Relaxed structures from a DFT study of these cases:
- an O vacancy with added H and F near the interface of amorphous Al2O3 on amorphous InGaZnO4
- an O vacancy near the interface of amorphous Al2O3 on amorphous InGaZnO4

They can include metastable forms and reference structures, such as a clean host or a free molecule. Learned potentials proposed many of the starting structures, and made any amorphous part.

A periodic cell (Al52FGa20HIn20O157Zn20, charge +2), relaxed in HSE06:
271
Lattice="11 0 0 0 11 0 0 0 25.6374" pbc="T T T"
O 7.576 9.476 0.228
O 0.26 9.918 0.237
Ga 8.311 3.76 0.297
In 2.6 3.969 0.49
O 5.696 7.209 0.643
Zn 6.921 0.243 0.655
Zn 3.543 0.562 0.668
In 9.405 9.082 1.045
Ga 5.697 5.327 1.058
O 8.993 5.332 1.073
In 10.959 6.145 1.141
In 3.581 7.53 1.067
O 1.395 7.722 1.126
O 5.852 3.244 1.169
O 3.847 5.405 1.318
O 3.067 2.225 1.645
O 9.09 2.691 1.615
Zn 0 2.905 1.611
O 3.335 9.841 1.608
O 0.404 0.972 1.731
Zn 1.457 9.655 1.82
O 0.92 4.494 2.199
O 5.833 0.309 2.349
O 9.646 7.548 2.53
O 8.799 10.582 2.487
Ga 5.805 2.135 2.561
O 6.386 5.596 2.86
Zn 8.445 5.811 2.909
Ga 10.364 0.316 3.07
O 4.284 7.726 3.084
Ga 2.842 2.041 3.438
Zn 8.847 2.886 3.507
O 0.4 9.743 3.494
In 4.269 9.908 3.477
O 1.052 6.737 3.749
O 7.146 2.111 3.834
O 4.596 2.707 3.875
Zn 4.97 4.714 3.938
Ga 1.351 4.894 3.973
Ga 10.732 8 3.957
In 7.364 10.933 4.108
O 2.927 0.39 4.19
O 9.298 4.572 4.269
Zn 2.869 7.152 4.266
In 6.011 7.355 4.276
O 1.658 3.033 4.389
O 6.013 9.411 4.441
O 10.116 1.471 4.486
O 3.208 5.215 4.601
O 7.875 6.939 5.037
Zn 1.598 10.201 5.01
O 2.96 8.857 5.149
Ga 5.716 2.447 5.463
O 6.132 4.264 5.539
O 8.707 10.095 5.516
Zn 0.122 2.981 5.656
O 10.617 8.159 5.762
O 6.552 0.911 5.921
O 0.848 4.921 5.907
In 8.228 5.039 5.941
O 5.059 6.874 6.137
In 2.786 4.074 6.386
In 9.769 0.551 6.461
O 4.139 2.369 6.591
In 8.628 8.26 6.57
Zn 0.248 6.555 6.691
O 0.84 10.763 6.734
In 3.857 8.309 6.934
O 9.753 2.6 7.048
Zn 2.716 0.954 7.062
O 1.512 2.572 7.207
Zn 5.638 5.39 7.313
O 4.179 10.408 7.324
O 9.366 6.338 7.374
O 1.724 7.685 7.606
In 6.363 10.842 7.628
O 7.43 4.416 7.777
O 7.04 8.867 7.849
Ga 0.805 9.296 7.877
O 8.419 0.439 8.126
O 3.998 4.513 8.102
In 8.091 2.558 8.5
Ga 4.405 2.667 8.514
O 6.071 1.851 8.648
O 10.114 9.081 8.621
In 0.216 3.015 8.78
Zn 8.553 5.503 8.991
O 3.284 1.176 9.119
O 4.143 8.32 9.064
O 5.892 6.12 9.236
Ga 3.858 10.242 9.184
O 1.956 9.744 9.351
O 10.913 1.119 9.566
O 9.446 3.804 9.643
Zn 2.229 7.563 9.557
In 6.242 8.133 9.618
In 9.329 10.913 9.945
O 5.604 10.365 9.951
Zn 1.583 0.465 10.112
O 1.653 3.872 10.057
Ga 4.596 5.209 10.121
Ga 9.938 7.916 10.092
O 8.287 7.057 10.204
O 0.433 6.916 10.335
O 4.493 3.359 10.37
Zn 6.112 1.308 10.554
O 8.068 1.494 10.58
O 3.143 6.307 10.772
Ga 2.856 2.883 11.09
O 9.719 9.367 11.277
In 1.021 5.291 11.506
O 2.127 1.344 11.697
In 9.168 2.798 11.757
Zn 7.583 6.226 11.929
F 3.222 9.669 11.903
O 5.404 5.725 11.953
Ga 4.28 7.196 12.014
O 5.726 8.397 11.99
O 5.252 1.203 12.252
O 10.888 3.708 12.287
Zn 5.21 10.302 12.256
O 8.088 4.485 12.39
O 2.898 3.951 12.662
O 10.142 1.075 12.811
Ga 0.941 1.228 13.088
O 8.242 7.748 13.141
Ga 9.761 8.913 13.068
H 2.394 3.457 13.361
O 3.267 7.503 13.446
O 0.528 8.259 13.383
Ga 2.234 9.132 13.437
Zn 4.481 4.762 13.453
O 0.736 5.587 13.577
Ga 5.99 1.951 13.721
O 7.835 2.15 13.762
Ga 6.67 8.402 13.807
O 1.511 10.749 14.001
O 5.927 3.742 14.078
Al 0.067 4.025 14.086
Al 7.763 4.047 14.068
O 6.292 10.172 14.058
O 1.204 2.629 14.224
Al 0.659 6.952 14.606
O 9.482 9.886 14.568
In 9.292 0.997 14.79
O 9.442 3.884 14.827
O 7.44 5.591 15.016
O 3.119 9.24 15.139
O 5.727 7.614 15.238
O 4.151 5.707 15.26
Al 3.671 7.525 15.338
O 5.339 1.414 15.4
O 10.198 7.192 15.537
O 2.002 6.783 15.683
Al 6.197 10.893 15.686
O 3.115 3.426 15.827
Al 1.97 10.434 15.76
Al 5.832 5.703 15.862
O 0.695 4.288 15.999
Al 8.639 6.459 16.04
Al 9.848 8.933 16.023
Al 1.427 2.546 16.056
Al 2.467 5.066 16.073
O 7.839 0.271 16.23
O 2.26 1.031 16.318
O 10.558 1.909 16.287
O 8.21 8.219 16.349
Al 4.621 2.751 16.427
O 0.452 9.648 16.399
Al 9.8 3.553 16.645
O 5.75 4.112 16.792
O 5.536 9.724 16.803
Al 6.548 8.22 16.967
O 8.08 2.782 17.204
O 8.919 5.123 17.181
O 3.951 7.651 17.285
O 6.657 6.401 17.37
Al 7.293 4.293 17.635
O 2.714 10.157 17.659
Al 7.908 1.134 17.777
O 2.511 5.227 17.836
Al 4.182 9.3 17.85
O 4.296 1.943 17.941
O 1.523 2.6 18.048
Al 0.962 9.578 18.124
Al 2.633 1.074 18.16
Al 2.739 6.876 18.357
O 10.312 3.499 18.467
O 6.49 0.535 18.641
O 1.377 7.939 18.568
O 10.203 9.094 18.615
O 9.357 0.819 18.731
Al 10.91 1.81 18.728
Al 1.169 4.317 18.656
O 6.77 8.498 18.729
O 0.892 0.225 18.84
O 0.117 5.737 18.888
Al 9.461 5.038 19.224
Al 7.217 6.778 19.161
O 7.478 4.728 19.332
O 8.952 6.818 19.326
Al 10.697 7.429 19.297
Al 5.122 1.507 19.481
O 4.552 9.341 19.62
Al 9.485 10.317 19.673
Al 6.385 9.967 19.804
O 3.34 0.877 19.884
O 3.479 6.734 19.951
O 1.898 4.253 20.346
O 5.962 6.383 20.352
O 0.472 1.932 20.473
O 5.99 2.8 20.458
O 7.995 10.208 20.514
Al 0.991 0.203 20.74
Al 4.861 7.763 20.747
Al 6.155 4.619 20.801
O 2.064 9.754 20.843
O 5.566 0.35 20.876
O 9.788 4.695 20.947
O 0.113 7.467 21.015
Al 3.76 10.459 20.953
Al 2.966 5.484 21.076
O 10.448 10.402 21.096
O 6.215 8.791 21.439
Al 1.326 3.02 21.496
O 4.388 4.575 21.647
Al 6.605 1.662 21.821
Al 0.07 5.78 21.827
Al 1.665 8.176 21.78
O 3.627 8.266 22
Al 7.597 9.631 22.137
O 8.266 2.352 22.249
O 1.842 6.295 22.161
O 7.192 4.862 22.305
Al 8.873 4.205 22.394
O 1.012 0.473 22.541
O 2.705 2.461 22.512
O 0.468 4.004 22.644
O 3.87 10.941 22.757
Al 4.157 3.37 22.924
Al 10.61 10.252 22.88
O 6.991 0.115 23.003
O 9.064 9.085 22.986
O 5.614 2.392 23.131
O 9.787 5.943 23.087
Al 2.477 0.858 23.314
O 0.767 8.865 23.276
O 5.042 6.471 23.595
Al 4.153 7.934 23.632
Al 6.587 5.775 23.707
Al 5.354 10.854 23.732
Al 9.288 7.47 23.756
Al 8.708 1.734 23.865
O 9.998 0.54 24.179
O 9.325 3.549 24.196
O 7.59 7.177 24.188
O 5.372 9.147 24.238
Al 0.11 3.936 24.33
O 4.076 3.491 24.687
O 2.838 8.068 24.769
O 2.142 0.535 24.968
Al 5.726 2.656 25.02
Al 1.047 8.407 25.01
O 6.703 4.63 25.102
O 5.201 0.823 25.23
O 7.512 1.971 25.178
O 1.014 5.132 25.229
O 10.275 7.668 25.225
Al 6.56 8.231 25.184
O 0.578 2.574 25.334
Al 0.435 0.75 25.493

A periodic cell (Al52FGa20HIn20O157Zn20), relaxed in HSE06:
271
Lattice="11 0 0 0 11 0 0 0 25.6374" pbc="T T T"
O 7.574 9.461 0.23
O 0.255 9.897 0.229
Ga 8.318 3.75 0.301
In 2.59 3.95 0.498
Zn 6.901 0.225 0.628
Zn 3.54 0.539 0.645
O 5.706 7.209 0.705
In 9.403 9.061 1.047
Ga 5.691 5.315 1.072
O 8.985 5.319 1.104
In 10.953 6.117 1.144
In 3.57 7.51 1.083
O 1.377 7.702 1.138
O 5.825 3.22 1.174
O 3.838 5.392 1.309
O 3.064 2.196 1.638
O 9.102 2.672 1.604
Zn 0.012 2.874 1.61
O 3.342 9.818 1.595
O 0.407 0.941 1.722
Zn 1.463 9.646 1.809
O 0.933 4.466 2.192
O 5.836 0.284 2.332
O 9.674 7.532 2.529
O 8.821 10.559 2.478
Ga 5.82 2.107 2.562
O 6.376 5.556 2.867
Zn 8.449 5.807 2.952
Ga 10.383 0.282 3.079
O 4.268 7.7 3.098
Ga 2.864 2.01 3.434
Zn 8.873 2.857 3.502
O 0.432 9.72 3.494
In 4.277 9.873 3.467
O 1.088 6.695 3.749
O 7.172 2.073 3.816
O 4.616 2.661 3.887
Ga 10.783 7.971 3.942
Zn 4.992 4.667 3.966
Ga 1.369 4.852 3.98
In 7.382 10.906 4.093
O 2.943 0.351 4.163
O 9.335 4.535 4.265
Zn 2.894 7.108 4.325
In 6.006 7.319 4.276
O 1.659 2.989 4.364
O 6.035 9.377 4.404
O 10.13 1.451 4.478
O 3.225 5.163 4.605
O 7.898 6.865 4.957
Zn 1.622 10.195 5.033
O 2.97 8.833 5.17
Ga 5.739 2.414 5.493
O 6.177 4.226 5.536
O 8.751 10.061 5.456
Zn 0.176 2.918 5.679
O 10.645 8.099 5.744
O 6.614 0.889 5.927
O 0.879 4.877 5.918
In 8.271 4.984 5.945
O 5.05 6.844 6.123
In 2.814 4.04 6.418
In 9.768 0.525 6.452
In 8.657 8.201 6.477
O 4.195 2.363 6.615
Zn 0.285 6.514 6.724
O 0.779 10.718 6.7
In 3.883 8.315 6.96
Zn 2.836 0.922 7.136
O 9.785 2.586 7.055
O 1.555 2.498 7.207
Zn 5.663 5.373 7.328
O 4.23 10.401 7.332
O 9.389 6.301 7.35
O 1.719 7.651 7.632
In 6.431 10.796 7.627
O 7.077 8.771 7.686
O 7.466 4.406 7.776
Ga 0.806 9.283 7.876
O 8.479 0.414 8.133
O 4.02 4.516 8.083
In 8.13 2.546 8.521
Ga 4.458 2.702 8.585
O 6.126 1.896 8.681
O 10.159 9.065 8.724
In 0.249 2.981 8.797
Zn 8.591 5.496 9
O 4.247 8.318 9.038
O 3.409 1.164 9.128
O 5.949 6.091 9.243
O 2.02 9.777 9.213
Ga 3.99 10.217 9.266
In 6.352 8.113 9.519
O 0.003 1.091 9.614
Zn 2.21 7.627 9.599
O 9.466 3.792 9.663
O 5.916 10.318 9.721
O 1.62 3.933 10.017
In 9.41 10.888 9.968
Zn 1.733 0.476 10.106
Ga 4.633 5.284 10.203
O 8.297 7.049 10.225
Ga 9.963 7.908 10.204
O 4.483 3.442 10.401
O 0.427 6.864 10.41
Zn 6.208 1.194 10.531
O 8.146 1.473 10.584
O 3.238 6.466 10.758
Ga 2.822 3.059 11.176
F 3.692 10.082 11.218
H 1.558 9.097 11.321
O 9.633 9.353 11.366
In 1.017 5.251 11.62
O 2.171 1.445 11.689
In 9.185 2.78 11.79
O 5.441 5.824 12.008
Zn 7.55 6.237 11.968
Ga 4.305 7.302 12.041
O 5.743 8.481 12.094
O 5.353 1.237 12.232
O 10.968 3.542 12.348
O 8.175 4.518 12.432
Zn 5.235 10.36 12.423
O 2.761 4.294 12.526
O 10.136 0.964 12.822
Ga 1.803 9.045 12.83
Ga 0.94 1.257 13.008
O 8.199 7.733 13.232
Ga 9.615 8.967 13.187
Zn 4.378 4.687 13.385
O 3.222 7.882 13.388
O 0.292 8.217 13.538
O 0.424 5.595 13.641
Ga 6.021 2.005 13.715
O 7.861 2.171 13.768
O 1.655 10.643 13.772
Ga 6.637 8.411 13.861
O 5.926 3.801 14.037
Al 7.794 4.068 14.094
O 6.353 10.207 14.111
Al 0.083 3.939 14.15
O 0.989 2.406 14.391
Al 0.484 6.922 14.723
O 9.475 9.923 14.728
In 9.361 1.05 14.838
O 9.439 3.772 14.905
O 7.458 5.59 15.06
O 4.106 5.718 15.161
Al 3.595 7.533 15.221
O 5.664 7.603 15.235
O 5.375 1.45 15.397
O 3.256 9.306 15.525
Al 1.901 10.437 15.507
O 1.976 6.769 15.584
Al 6.285 10.956 15.708
O 3.107 3.391 15.829
Al 5.791 5.717 15.799
O 10.163 7.217 15.818
O 0.724 4.261 16.008
Al 2.463 5.053 16.041
Al 1.444 2.491 16.125
Al 8.549 6.518 16.174
O 7.884 0.37 16.275
O 2.251 0.922 16.326
Al 9.825 8.981 16.251
Al 4.62 2.754 16.436
O 8.113 8.283 16.369
O 0.53 9.672 16.357
O 10.532 1.877 16.522
Al 9.76 3.545 16.718
O 5.705 4.152 16.776
O 5.612 9.779 16.8
Al 6.476 8.223 17.039
O 8.913 5.126 17.233
Al 3.971 9.348 17.16
O 8.029 2.84 17.294
O 4.006 7.598 17.257
O 6.689 6.389 17.357
Al 7.238 4.37 17.652
Al 7.889 1.188 17.835
O 2.51 5.263 17.808
O 4.3 1.944 17.949
O 2.789 10.204 17.989
O 1.563 2.584 18.054
Al 1.05 9.622 18.081
Al 2.662 1.045 18.205
Al 2.786 6.912 18.366
O 10.15 9.113 18.428
O 10.336 3.519 18.501
O 1.369 7.951 18.501
Al 1.187 4.32 18.645
O 6.468 0.563 18.652
Al 10.884 1.794 18.657
O 0.826 0.215 18.846
O 9.307 0.835 18.801
O 6.757 8.482 18.774
O 0.131 5.741 18.892
Al 9.463 5.059 19.203
Al 7.213 6.791 19.216
Al 10.717 7.439 19.227
O 8.963 6.85 19.294
O 7.446 4.792 19.356
Al 5.115 1.538 19.51
Al 9.452 10.283 19.634
O 4.608 9.349 19.809
Al 6.324 9.993 19.766
O 3.344 0.96 19.954
O 3.452 6.744 19.972
O 1.906 4.241 20.339
O 5.934 6.413 20.389
O 0.453 1.926 20.451
O 5.975 2.857 20.462
O 7.961 10.114 20.486
Al 0.944 0.198 20.727
Al 6.132 4.66 20.83
Al 4.853 7.825 20.796
O 5.627 0.415 20.91
O 9.749 4.73 20.932
O 2.044 9.764 20.864
Al 3.734 10.47 20.915
O 0.112 7.5 20.958
Al 2.941 5.496 21.086
O 10.417 10.354 21.066
Al 1.305 3.008 21.476
O 4.361 4.601 21.688
O 6.213 8.714 21.665
Al 6.6 1.705 21.819
Al 0.027 5.806 21.786
Al 1.662 8.17 21.778
O 3.562 8.177 22.061
Al 7.594 9.623 22.146
O 8.264 2.366 22.247
O 1.773 6.266 22.155
O 7.186 4.871 22.328
Al 8.877 4.211 22.4
O 0.974 0.463 22.533
O 2.675 2.459 22.527
O 0.401 3.965 22.619
O 3.866 10.925 22.735
Al 4.132 3.368 22.934
Al 10.594 10.225 22.865
O 7.029 0.13 23.039
O 9.065 9.08 22.998
O 5.612 2.42 23.135
O 9.77 5.956 23.069
Al 2.459 0.832 23.288
O 0.753 8.844 23.276
Al 6.586 5.769 23.739
O 5.036 6.456 23.715
Al 4.144 7.918 23.669
Al 5.357 10.826 23.705
Al 9.272 7.468 23.767
Al 8.667 1.695 23.855
O 9.979 0.523 24.176
O 9.309 3.545 24.209
O 7.591 7.162 24.233
Al 0.102 3.901 24.317
O 5.328 9.15 24.31
O 4.059 3.475 24.697
O 2.817 8.044 24.794
O 2.133 0.506 24.947
Al 5.713 2.647 25.025
Al 1.034 8.384 25.012
O 6.705 4.618 25.127
O 5.19 0.813 25.202
O 7.498 1.962 25.185
O 0.996 5.102 25.22
O 10.269 7.646 25.229
Al 6.538 8.216 25.207
O 0.576 2.546 25.327
Al 0.425 0.725 25.478

A periodic cell (Al52FGa20HIn20O157Zn20), relaxed in HSE06:
271
Lattice="11 0 0 0 11 0 0 0 25.6374" pbc="T T T"
O 7.582 9.461 0.23
O 0.258 9.895 0.239
Ga 8.323 3.746 0.303
In 2.594 3.944 0.5
Zn 6.899 0.221 0.631
Zn 3.541 0.528 0.641
O 5.71 7.212 0.71
Ga 5.695 5.315 1.074
O 8.991 5.311 1.115
In 10.955 6.114 1.149
In 3.572 7.506 1.088
O 1.379 7.696 1.142
In 9.404 9.056 1.059
O 5.827 3.213 1.176
O 3.842 5.387 1.309
O 3.058 2.187 1.637
O 9.093 2.665 1.615
Zn 0.003 2.869 1.617
O 3.332 9.812 1.599
O 0.401 0.937 1.735
Zn 1.454 9.632 1.829
O 0.927 4.46 2.2
O 5.825 0.271 2.328
O 9.663 7.527 2.542
O 8.814 10.55 2.496
Ga 5.804 2.092 2.559
O 6.372 5.551 2.872
Zn 8.445 5.796 2.962
Ga 10.376 0.278 3.091
O 4.258 7.692 3.105
Ga 2.848 1.999 3.433
Zn 8.846 2.845 3.508
O 0.414 9.709 3.511
In 4.261 9.863 3.474
O 7.149 2.051 3.825
O 1.066 6.69 3.767
O 4.601 2.648 3.883
Zn 4.976 4.659 3.964
Ga 1.349 4.844 3.988
Ga 10.756 7.962 3.971
In 7.374 10.891 4.111
O 2.921 0.34 4.162
O 9.312 4.517 4.282
Zn 2.88 7.098 4.333
In 6.002 7.314 4.279
O 1.648 2.974 4.38
O 6.016 9.375 4.418
O 10.105 1.438 4.5
O 3.203 5.15 4.599
O 7.883 6.857 4.984
Zn 1.608 10.187 5.047
O 2.952 8.823 5.179
Ga 5.733 2.395 5.487
O 6.158 4.21 5.528
O 8.718 10.036 5.494
Zn 0.139 2.9 5.681
O 10.614 8.08 5.776
O 0.849 4.852 5.921
O 6.633 0.891 5.962
In 8.241 4.965 5.962
O 5.027 6.835 6.112
In 2.785 4 6.399
In 9.733 0.506 6.477
In 8.627 8.179 6.537
O 4.17 2.319 6.593
Zn 0.253 6.484 6.741
O 0.75 10.706 6.713
In 3.873 8.301 6.97
Zn 2.805 0.897 7.132
O 9.749 2.575 7.085
O 1.512 2.474 7.227
Zn 5.629 5.378 7.326
O 4.19 10.389 7.34
O 9.358 6.258 7.377
O 1.699 7.622 7.636
In 6.415 10.771 7.648
O 7.413 4.369 7.784
O 7.048 8.742 7.751
Ga 0.775 9.244 7.867
O 3.999 4.483 8.039
O 8.486 0.399 8.189
Ga 4.463 2.677 8.543
In 8.041 2.506 8.553
O 6.079 1.821 8.723
O 10.136 9.048 8.723
In 0.165 2.991 8.782
Zn 8.481 5.492 9.026
O 3.366 1.179 9.141
O 4.186 8.291 9.056
O 5.95 6.103 9.233
O 1.978 9.794 9.199
Ga 3.951 10.191 9.27
Zn 2.226 7.581 9.591
In 6.318 8.135 9.641
O 9.369 3.755 9.701
O 5.858 10.302 9.684
O 10.937 1.184 9.801
Zn 1.679 0.506 10.008
O 1.552 3.916 10.024
In 9.367 10.901 10.055
Ga 4.688 5.269 10.227
Ga 9.96 7.889 10.202
O 4.501 3.436 10.348
O 8.307 7.032 10.254
O 0.429 6.84 10.401
O 8.009 1.425 10.649
Zn 6.087 0.995 10.671
O 3.225 6.394 10.771
Ga 2.857 3.099 11.08
F 3.697 10.127 11.217
H 1.626 8.963 11.281
O 9.677 9.336 11.377
In 1.066 5.27 11.62
O 2.179 1.472 11.681
In 9.036 2.829 11.759
O 5.858 8.283 11.887
O 5.407 5.694 12.021
Zn 7.529 6.333 12.042
Ga 4.352 7.243 12.024
O 5.118 1.363 12.317
O 10.934 3.464 12.357
O 2.736 4.212 12.533
O 8.181 4.588 12.468
Zn 3.564 0.398 12.746
Ga 0.689 1.706 12.726
O 10.069 0.922 12.754
Ga 1.864 8.956 12.79
Ga 9.619 8.988 13.209
O 8.172 7.825 13.274
Zn 4.381 4.603 13.404
O 3.281 7.83 13.367
O 0.375 5.603 13.593
O 0.335 8.262 13.558
O 7.883 2.18 13.727
Ga 6.54 8.611 13.677
O 2.032 10.618 13.662
Ga 6.058 1.925 13.75
O 5.943 3.747 14.084
Al 7.774 4.08 14.109
O 6.434 10.352 14.087
Al 0.068 3.975 14.216
O 0.939 2.382 14.375
Al 0.52 6.927 14.703
In 9.384 1.05 14.827
O 9.562 9.953 14.751
O 9.426 3.768 14.93
O 7.484 5.604 15.061
O 4.146 5.713 15.149
O 5.686 7.654 15.147
Al 3.67 7.535 15.193
O 5.394 1.447 15.444
O 2.024 6.765 15.533
O 3.329 9.291 15.533
Al 1.995 10.433 15.455
Al 6.334 10.955 15.707
O 3.135 3.389 15.792
Al 5.824 5.771 15.778
O 10.209 7.217 15.803
O 0.775 4.285 15.953
Al 2.515 5.063 16.02
Al 1.465 2.494 16.099
Al 8.582 6.543 16.158
O 7.923 0.408 16.285
O 2.282 0.928 16.286
Al 9.893 8.99 16.264
O 0.617 9.674 16.311
Al 4.658 2.786 16.433
O 8.191 8.303 16.405
O 10.547 1.898 16.528
Al 9.722 3.532 16.745
O 5.717 4.199 16.782
O 5.662 9.786 16.809
Al 6.549 8.256 17.025
O 8.93 5.147 17.234
Al 4.027 9.334 17.169
O 8.027 2.867 17.323
O 6.717 6.428 17.339
O 4.048 7.584 17.258
Al 7.243 4.415 17.652
Al 7.905 1.206 17.847
O 2.532 5.266 17.791
O 4.319 1.988 17.951
O 1.587 2.597 18.024
Al 1.114 9.639 18.044
O 2.847 10.227 17.971
Al 2.698 1.063 18.185
Al 2.82 6.912 18.358
O 10.196 9.134 18.383
O 10.36 3.534 18.496
O 1.41 7.966 18.482
Al 10.913 1.801 18.636
Al 1.21 4.329 18.637
O 6.485 0.58 18.658
O 0.866 0.225 18.819
O 9.334 0.847 18.796
O 6.791 8.505 18.775
O 0.159 5.757 18.874
Al 9.487 5.086 19.194
Al 7.242 6.82 19.219
Al 10.757 7.457 19.208
O 8.996 6.878 19.292
O 7.464 4.83 19.355
Al 5.135 1.562 19.506
Al 9.478 10.287 19.613
O 4.63 9.361 19.807
Al 6.347 10.009 19.766
O 3.367 0.977 19.944
O 3.469 6.749 19.971
O 1.918 4.249 20.336
O 0.48 1.93 20.429
O 5.958 6.438 20.393
O 5.999 2.878 20.461
O 7.989 10.132 20.48
Al 0.972 0.203 20.706
Al 6.153 4.682 20.83
Al 4.87 7.84 20.798
O 5.644 0.434 20.911
O 9.769 4.747 20.923
O 0.147 7.513 20.942
O 2.076 9.775 20.859
Al 3.761 10.493 20.907
O 10.45 10.347 21.042
Al 2.955 5.503 21.086
Al 1.313 3.013 21.471
O 4.378 4.613 21.689
O 6.23 8.74 21.663
Al 6.616 1.724 21.817
Al 0.041 5.824 21.778
Al 1.687 8.181 21.775
O 3.58 8.174 22.064
Al 7.617 9.641 22.14
O 8.282 2.375 22.244
O 1.786 6.267 22.158
O 7.207 4.881 22.329
Al 8.903 4.22 22.397
O 0.987 0.473 22.515
O 2.685 2.469 22.524
O 0.394 3.955 22.618
O 3.881 10.935 22.732
Al 10.615 10.231 22.849
Al 4.143 3.377 22.933
O 7.051 0.142 23.042
O 9.085 9.087 22.988
O 5.625 2.431 23.135
O 9.786 5.971 23.06
Al 2.469 0.837 23.283
O 0.771 8.852 23.274
Al 6.603 5.771 23.744
O 5.054 6.461 23.722
Al 4.154 7.918 23.675
Al 5.373 10.829 23.699
Al 9.283 7.477 23.766
Al 8.671 1.69 23.852
O 9.993 0.525 24.167
O 9.316 3.551 24.215
O 7.604 7.166 24.237
Al 0.109 3.894 24.32
O 5.337 9.154 24.31
O 4.064 3.475 24.697
O 2.824 8.042 24.798
O 2.134 0.504 24.94
Al 5.718 2.646 25.026
Al 1.04 8.387 25.015
O 6.711 4.62 25.134
O 5.195 0.813 25.198
O 7.505 1.962 25.185
O 1.002 5.096 25.225
O 10.276 7.648 25.231
Al 6.545 8.216 25.208
O 0.577 2.542 25.337
Al 0.429 0.721 25.483
